Relaxed structures from a DFT study of F on O's site in amorphous In-Ga-Zn oxide (In:Ga:Zn = 10:1:1)

They can include metastable forms and reference structures, such as a clean host or a free molecule. Learned potentials proposed many of the starting structures, and made any amorphous part.

A periodic cell (FGa6In60O104Zn6, charge +1), relaxed in r2SCAN:
177
Lattice="13.3122 0 0 0 13.3122 0 0 0 13.3122" pbc="T T T"
In 12.042 8.83 0.192
In 2.259 2.774 0.43
Zn 7.079 6.004 0.516
O 2.944 0.73 0.622
O 9.972 8.164 0.673
O 9.088 5.554 0.792
In 7.524 12.572 0.816
In 10.028 3.66 0.857
O 6.453 4.124 0.903
In 8.005 8.858 0.936
O 1.177 11.71 0.912
O 5.827 9.252 0.974
O 6.248 0.955 1.082
O 11.011 1.725 1.102
O 3.687 4.151 1.093
Zn 5 11.015 1.135
Zn 12.962 1.966 1.217
In 2.741 6.126 1.163
O 3.347 8.132 1.203
In 12.373 12.193 1.213
Ga 7.309 2.511 1.381
In 1.935 9.746 1.404
O 11.835 4.676 1.568
O 8.252 10.758 1.564
O 12.457 7.426 1.736
O 11.988 10.277 1.783
In 10.647 6.54 1.922
O 0.16 0.371 2.181
O 7.139 7.27 2.231
O 3.441 11.079 2.187
O 1.275 2.847 2.311
O 8.852 2.905 2.514
In 5.067 7.988 2.515
In 2.221 12.92 2.517
In 5.287 4.339 2.73
O 8.142 13.288 2.768
O 1.493 5.883 2.874
In 9.97 1.122 2.957
O 4.226 6.166 3.024
O 11.074 12.642 3.049
O 6.35 2.54 3.118
O 5.922 11.736 3.062
In 13.16 4.147 3.22
O 1.445 9.094 3.384
In 5.917 0.528 3.506
In 0.139 7.52 3.498
O 3.82 0.586 3.613
In 8.001 11.28 3.555
O 9.682 6.326 3.723
Ga 7.868 6.477 3.71
In 11.347 10.507 3.745
O 11.819 2.416 3.902
In 2.527 2.373 4.143
O 9.425 9.768 4.128
In 12.709 0.381 4.233
O 3.933 3.869 4.233
O 6.921 4.965 4.183
Ga 2.801 5.366 4.18
In 4.301 10.94 4.184
O 4.866 8.95 4.332
O 12.505 5.841 4.436
O 1.397 0.702 4.511
O 2.334 11.562 4.543
In 7.818 2.929 4.638
O 1.308 4.027 4.812
O 12.293 8.882 4.802
O 12.754 11.624 4.933
O 9.366 1.34 4.985
In 0.971 10.092 5.213
O 7.446 7.367 5.284
In 10.673 5.625 5.443
O 6.59 1.115 5.491
O 7.66 11.46 5.555
O 2.64 6.32 5.739
O 9.415 3.972 5.772
In 2.807 13.14 5.847
In 8.754 8.854 5.852
In 11.071 2.434 5.957
In 4.111 7.992 6.026
O 3.243 1.815 6.229
In 0.564 5.411 6.208
O 4.622 11.761 6.171
O 12.27 0.758 6.301
In 6.714 5.646 6.328
In 8.628 13.245 6.371
O 2.538 9.311 6.511
O 6.893 3.537 6.604
O 10.144 7.336 6.617
O 11.927 4.345 6.694
In 5.238 2.245 6.793
O 0.256 7.338 6.898
In 11.929 8.565 6.924
O 5.018 6.436 7.021
O 10.248 11.889 6.995
In 12.349 12.064 7.042
O 0.059 10.161 7.218
In 6.455 10.851 7.215
Zn 2.253 2.845 7.611
Zn 3.412 5.425 7.605
O 5.05 9.262 7.597
O 9.745 1.639 7.654
O 8.104 9.532 7.662
O 2.126 12.416 7.718
In 8.69 3.453 7.804
In 3.531 10.845 7.825
O 1.192 4.42 7.913
O 4.094 3.68 7.996
O 7.58 12.528 8.047
O 7.975 5.51 8.083
In 1.453 8.447 8.196
In 9.75 6.482 8.629
In 9.538 10.785 8.621
O 5.338 1.384 8.706
O 11.081 9.37 8.665
In 12.482 4.493 8.838
O 2.815 6.82 8.829
O 11.779 6.532 8.937
O 12.626 12.82 9.048
O 10.203 4.292 9.113
O 5.218 11.661 9.11
Ga 6.257 13.221 9.139
In 11.055 1.035 9.206
O 2.239 1.895 9.314
O 2.879 9.653 9.405
In 4.484 8.093 9.453
In 1.43 13.214 9.506
O 12.491 2.501 9.557
F 7.504 3.082 9.614
O 6.383 7.257 9.653
In 6.854 5.292 9.949
In 4.204 2.705 9.98
O 10.205 12.453 10.056
O 0.604 8.082 10.154
O 9.457 7.64 10.345
In 11.769 8.149 10.338
O 8.285 10.561 10.358
O 5.026 4.657 10.553
In 7.555 8.648 10.636
O 7.17 0.113 10.737
O 0.337 4.789 10.665
O 9.785 1.89 10.805
In 1.794 6.302 10.767
In 0.898 2.683 10.889
Ga 9.835 3.771 10.856
O 1.003 11.396 10.872
In 12.183 11.684 10.915
Ga 8.576 12.245 10.987
O 5.562 9.324 11.083
In 4.773 11.239 11.174
O 8.462 4.996 11.267
O 3.247 7.711 11.319
In 1.787 9.458 11.349
O 3.705 13.046 11.291
O 0.89 0.659 11.395
Zn 7.48 1.939 11.468
O 11.648 9.813 11.623
O 5.564 2.308 11.802
O 2.956 3.199 11.755
O 11.705 6.916 12.198
O 10.924 4.135 12.273
In 9.574 6.623 12.268
O 3.325 10.427 12.539
In 1.98 12.548 12.487
In 10.303 0.947 12.611
In 4.863 4.285 12.603
O 7.655 7.655 12.552
O 11.854 12.854 12.635
In 4.646 8.299 12.741
O 8.988 12.651 12.713
In 12.803 5.083 12.769
In 4.814 0.667 12.859
O 1.476 5.821 12.874
O 0.275 3.016 13.004
O 5.781 12.007 12.985
O 0.798 9.013 13.147
O 8.492 2.278 13.165
O 5.151 6.314 13.308

A periodic cell (FGa6In60O104Zn6, charge +1), relaxed in HSE06:
177
Lattice="13.3122 0 0 0 13.3122 0 0 0 13.3122" pbc="T T T"
In 12.037 8.835 0.198
In 2.251 2.802 0.421
Zn 7.075 6.005 0.511
O 2.921 0.766 0.611
O 9.968 8.166 0.69
O 9.099 5.549 0.777
In 7.53 12.573 0.805
In 10.032 3.656 0.852
O 6.437 4.121 0.896
O 1.192 11.723 0.899
In 8.001 8.844 0.955
O 5.817 9.218 0.993
O 6.257 0.949 1.069
O 11.009 1.723 1.094
O 3.667 4.181 1.067
Zn 12.96 1.977 1.23
In 2.704 6.129 1.162
O 3.334 8.11 1.222
Zn 5.037 10.996 1.181
In 12.387 12.2 1.227
Ga 7.311 2.51 1.368
In 1.953 9.752 1.393
O 11.832 4.676 1.573
O 8.185 10.744 1.585
O 12.43 7.444 1.75
O 11.955 10.299 1.774
In 10.641 6.532 1.911
O 0.181 0.365 2.19
O 7.14 7.252 2.241
O 3.439 11.084 2.191
O 1.249 2.866 2.301
O 8.856 2.895 2.493
In 5.061 7.966 2.52
In 2.229 12.926 2.5
In 5.277 4.327 2.719
O 8.163 13.289 2.731
O 1.491 5.91 2.88
In 9.966 1.129 2.964
O 4.236 6.151 3.017
O 6.354 2.544 3.088
O 5.904 11.769 3.088
O 11.09 12.665 3.053
In 13.152 4.162 3.223
O 1.403 9.125 3.37
In 5.876 0.554 3.501
In 0.128 7.534 3.49
O 3.784 0.619 3.565
In 8 11.321 3.561
O 9.687 6.308 3.714
Ga 7.871 6.433 3.704
In 11.355 10.51 3.742
O 11.811 2.408 3.906
In 2.498 2.373 4.149
In 12.711 0.379 4.232
O 3.9 3.86 4.188
O 6.915 4.94 4.197
Ga 2.8 5.373 4.171
O 9.429 9.826 4.171
In 4.291 10.943 4.19
O 4.838 8.951 4.321
O 12.509 5.852 4.441
O 1.381 0.715 4.552
O 2.34 11.578 4.553
In 7.781 2.907 4.657
O 1.297 4.041 4.798
O 12.287 8.882 4.803
O 12.749 11.619 4.927
O 9.334 1.333 4.994
In 0.979 10.107 5.21
O 7.481 7.331 5.279
O 6.507 1.191 5.449
In 10.675 5.602 5.433
O 7.642 11.579 5.531
O 2.645 6.321 5.732
O 9.41 3.958 5.77
In 8.799 8.792 5.831
In 11.061 2.429 5.947
In 2.792 13.145 5.865
In 4.119 8.012 6.035
O 3.246 1.81 6.23
In 0.567 5.415 6.201
O 4.613 11.757 6.172
O 12.231 0.738 6.282
In 6.734 5.637 6.339
In 8.694 13.231 6.414
O 2.54 9.313 6.518
O 6.9 3.542 6.641
O 10.177 7.308 6.618
O 11.922 4.335 6.678
In 5.229 2.256 6.813
O 0.261 7.327 6.931
In 11.955 8.558 6.91
O 5.035 6.444 6.976
O 10.259 11.879 7.041
In 12.343 12.061 7.035
O 0.053 10.17 7.195
In 6.472 10.878 7.168
Zn 2.254 2.843 7.624
Zn 3.436 5.442 7.589
O 5.069 9.288 7.595
O 8.128 9.573 7.576
O 9.764 1.636 7.663
O 2.153 12.417 7.738
In 8.703 3.45 7.807
In 3.553 10.849 7.843
O 1.175 4.416 7.891
O 4.084 3.686 8
O 7.54 12.549 8.025
O 7.994 5.514 8.093
In 1.478 8.434 8.197
In 9.771 6.463 8.643
O 11.088 9.321 8.648
In 9.562 10.73 8.627
O 5.339 1.399 8.722
In 12.493 4.481 8.822
O 2.836 6.826 8.83
O 11.781 6.499 8.975
O 12.628 12.81 9.041
O 10.211 4.271 9.111
Ga 6.239 13.22 9.147
In 11.08 1.036 9.213
O 5.193 11.674 9.154
O 2.249 1.886 9.324
O 2.881 9.645 9.402
O 12.523 2.498 9.527
In 4.486 8.105 9.473
In 1.413 13.219 9.495
F 7.558 3.068 9.639
O 6.38 7.262 9.659
In 4.206 2.717 9.985
In 6.884 5.31 9.957
O 0.614 8.089 10.15
O 10.225 12.43 10.055
O 9.449 7.637 10.335
In 11.782 8.134 10.34
O 8.296 10.545 10.336
O 5.089 4.623 10.559
O 7.19 0.105 10.722
O 0.351 4.79 10.654
In 7.55 8.643 10.655
O 9.867 1.877 10.819
In 1.782 6.313 10.769
In 0.907 2.693 10.878
Ga 9.848 3.757 10.858
O 1.003 11.403 10.891
In 12.186 11.679 10.929
Ga 8.59 12.235 10.965
O 5.566 9.315 11.094
In 4.764 11.221 11.209
O 8.494 5.01 11.252
O 3.239 7.694 11.315
O 0.865 0.671 11.366
In 1.783 9.46 11.356
O 3.683 13.003 11.356
Zn 7.434 1.921 11.486
O 11.668 9.799 11.61
O 2.947 3.23 11.741
O 5.522 2.282 11.822
O 11.696 6.918 12.203
O 10.928 4.135 12.279
In 9.578 6.633 12.265
O 3.354 10.328 12.547
In 1.932 12.598 12.485
In 10.301 0.927 12.621
In 4.86 4.295 12.598
O 7.685 7.672 12.557
In 12.797 5.074 12.748
In 4.612 8.307 12.749
O 8.982 12.641 12.698
O 11.851 12.833 12.652
In 4.795 0.652 12.888
O 1.445 5.841 12.876
O 0.283 3.017 12.992
O 5.773 12.001 13.009
O 8.489 2.278 13.143
O 0.788 9.039 13.156
O 5.169 6.324 13.269
